Relaxed structures: R-3m Sb(0001) on Fm-3m TaN(100)

3 cells of Sb(0001) on 5 of TaN(100), with [1-210] along [001]; the film is strained by +1.4% and −2.5% in the plane and +0.7% along its normal. The learned potential PET-MAD placed the film on the substrate, for up to three pairs of terminations. DFT then relaxed up to 6 Å on each side of the interface, with the rest of the substrate held and the rest of the film rigid, and the same atoms of each slab alone.

The interface (30 N, 24 Sb and 30 Ta atoms), relaxed in r2SCAN+rVV10:
84
Lattice="3.1032 3.1032 0 -9.3095 6.2063 0 0 0 40.32" pbc="T T F"
N -3.381 3.003 6.654
N -0.277 3.003 6.654
N 2.826 3.003 6.654
N -6.484 6.106 6.654
N -3.381 6.106 6.654
Ta -1.831 1.448 7.015
Ta 1.273 1.448 7.015
Ta -4.934 4.551 7.015
Ta -1.831 4.551 7.015
Ta -4.934 7.654 7.015
Ta -3.341 3.025 8.94
Ta -0.238 3.025 8.94
Ta 2.865 3.025 8.94
Ta -6.444 6.128 8.94
Ta -3.341 6.128 8.94
N -1.789 1.476 9.191
N 1.314 1.476 9.191
N -4.892 4.58 9.191
N -1.789 4.58 9.191
N -4.892 7.683 9.191
N -3.404 3.011 11.195
N -0.301 3.011 11.195
N 2.802 3.011 11.195
N -6.507 6.114 11.195
N -3.404 6.114 11.195
Ta -1.844 1.462 11.406
Ta 1.259 1.462 11.406
Ta -4.947 4.565 11.406
Ta -1.844 4.565 11.406
Ta -4.947 7.668 11.406
Ta -0.004 0.072 13.388
Ta 0.029 3.118 13.387
Ta -3.136 3.208 13.394
Ta -6.212 6.313 13.357
Ta -3.096 6.255 13.396
N -1.59 1.621 13.64
N -1.53 4.695 13.622
N -4.691 4.751 13.62
N 1.559 1.614 13.675
N -4.654 7.83 13.676
N -6.232 6.333 15.603
N 0.029 3.035 15.652
N -3.278 3.217 15.651
N 2.981 3.154 15.726
N -3.143 6.183 15.653
Ta -1.542 4.575 15.823
Ta -4.863 4.754 15.808
Ta -1.694 1.646 15.863
Ta -7.799 7.686 15.914
Ta -4.673 7.858 15.914
Ta -3.066 3.101 17.793
Ta -0.163 3.228 17.904
N -4.582 4.699 17.917
Ta -6.289 6.16 17.888
Ta -3.209 6.379 17.905
N -1.678 4.84 17.973
Ta -6.211 9.265 17.967
N -1.552 1.514 18.067
N 1.443 1.604 18.08
N -4.8 7.737 18.172
Sb -5.82 4.53 20.467
Sb -0.866 3.729 20.7
Sb -6.216 9.028 20.979
Sb -3.556 3.284 21.803
Sb 0.683 2.123 22.462
Sb -4.619 7.202 22.498
Sb -7.002 6.407 24.487
Sb -1.751 1.399 24.626
Sb -2.769 5.538 24.597
Sb -1.056 3.802 26.121
Sb -5.194 4.836 26.121
Sb -6.228 8.974 26.121
Sb 0.654 2.094 28.399
Sb -3.484 3.128 28.399
Sb -4.518 7.266 28.399
Sb -1.738 1.382 29.899
Sb -2.772 5.52 29.899
Sb -6.91 6.554 29.899
Sb -1.015 3.764 32.241
Sb -5.153 4.798 32.241
Sb -6.187 8.936 32.241
Sb 0.731 2.016 33.754
Sb -3.407 3.051 33.754
Sb -4.441 7.188 33.754

The slab of Fm-3m TaN(100) alone (30 N and 30 Ta atoms), relaxed in r2SCAN+rVV10:
60
Lattice="3.1032 3.1032 0 -9.3095 6.2063 0 0 0 25.6" pbc="T T F"
N -3.381 3.003 7.036
N -0.277 3.003 7.036
N 2.826 3.003 7.036
N -6.484 6.106 7.036
N -3.381 6.106 7.036
Ta -1.831 1.448 7.397
Ta 1.273 1.448 7.397
Ta -4.934 4.551 7.397
Ta -1.831 4.551 7.397
Ta -4.934 7.654 7.397
Ta -3.341 3.025 9.323
Ta -0.238 3.025 9.323
Ta 2.865 3.025 9.323
Ta -6.444 6.128 9.323
Ta -3.341 6.128 9.323
N -1.789 1.476 9.574
N 1.314 1.476 9.574
N -4.892 4.58 9.574
N -1.789 4.58 9.574
N -4.892 7.683 9.574
N -3.404 3.011 11.578
N -0.301 3.011 11.578
N 2.802 3.011 11.578
N -6.507 6.114 11.578
N -3.404 6.114 11.578
Ta -1.844 1.462 11.789
Ta 1.259 1.462 11.789
Ta -4.947 4.565 11.789
Ta -1.844 4.565 11.789
Ta -4.947 7.668 11.789
Ta 0.019 0.096 13.752
Ta -3.081 3.198 13.751
Ta 0.026 3.197 13.752
Ta -6.181 6.303 13.75
Ta -3.08 6.299 13.752
N -1.54 1.642 14.043
N 1.564 1.637 14.043
N -4.644 4.742 14.041
N -1.538 4.741 14.043
N -4.642 7.848 14.042
N -3.159 3.147 16.024
N -0.049 3.144 16.028
N 3.039 3.142 16.026
N -6.254 6.247 16.024
N -3.164 6.245 16.026
Ta -1.611 1.605 16.245
Ta 1.493 1.587 16.245
Ta -4.717 4.697 16.245
Ta -1.611 4.704 16.246
Ta -4.712 7.812 16.245
Ta 0.035 0.15 18.166
Ta -3.063 3.243 18.166
Ta 0.036 3.249 18.167
Ta -3.066 6.348 18.166
Ta -6.177 6.353 18.166
N -1.525 1.687 18.569
N 1.576 1.692 18.566
N -4.63 4.79 18.559
N -1.527 4.79 18.569
N -4.632 7.893 18.566

The strained slab of R-3m Sb(0001) alone (24 Sb atoms), relaxed in r2SCAN+rVV10:
24
Lattice="3.1032 3.1032 0 -9.3095 6.2063 0 0 0 26.88" pbc="T T F"
Sb -1.358 3.054 6.929
Sb -5.496 4.088 6.928
Sb -6.531 8.225 6.929
Sb 0.377 1.316 8.459
Sb -0.656 5.455 8.459
Sb -4.795 6.489 8.459
Sb 1.104 3.69 10.783
Sb -3.034 4.725 10.783
Sb -7.171 5.759 10.783
Sb -1.295 2.984 12.306
Sb -5.432 4.019 12.306
Sb -6.467 8.156 12.306
Sb 0.415 1.277 14.585
Sb -0.619 5.414 14.585
Sb -4.757 6.449 14.585
Sb 1.127 3.668 16.084
Sb -3.011 4.703 16.084
Sb -7.148 5.737 16.084
Sb -1.254 2.947 18.427
Sb -5.391 3.981 18.427
Sb -6.426 8.118 18.427
Sb 0.492 1.199 19.939
Sb -0.542 5.337 19.939
Sb -4.68 6.371 19.939
